Relaxed crystal structures

K2CdTe2 (Ibam), relaxed in r2SCAN+rVV10:
{"group": "Ibam", "cell": {"a": 7.421, "b": 14.18, "c": 7.122}, "sites": [["K", "8j", 0.1821, 0.3596, 0], ["Cd", "4a", 0, 0, 0.25], ["Te", "8j", 0.2097, 0.1135, 0]]}

MgHg2CdTe4 (I-42m), relaxed in r2SCAN+rVV10:
{"group": "I-42m", "cell": {"a": 6.515, "c": 12.957}, "sites": [["Mg", "2a", 0, 0, 0], ["Hg", "4d", 0, 0.5, 0.25], ["Cd", "2b", 0, 0, 0.5], ["Te", "8i", 0.2473, 0.2473, 0.1231]]}

CdZn4Te5 (I-4), relaxed in r2SCAN+rVV10:
{"group": "I-4", "cell": {"a": 9.75, "c": 6.176}, "sites": [["Cd", "2a", 0, 0, 0], ["Zn", "8g", 0.1963, 0.4003, 0.0004], ["Te", "2d", 0, 0.5, 0.75], ["Te", "8g", 0.1055, 0.2086, 0.2654]]}
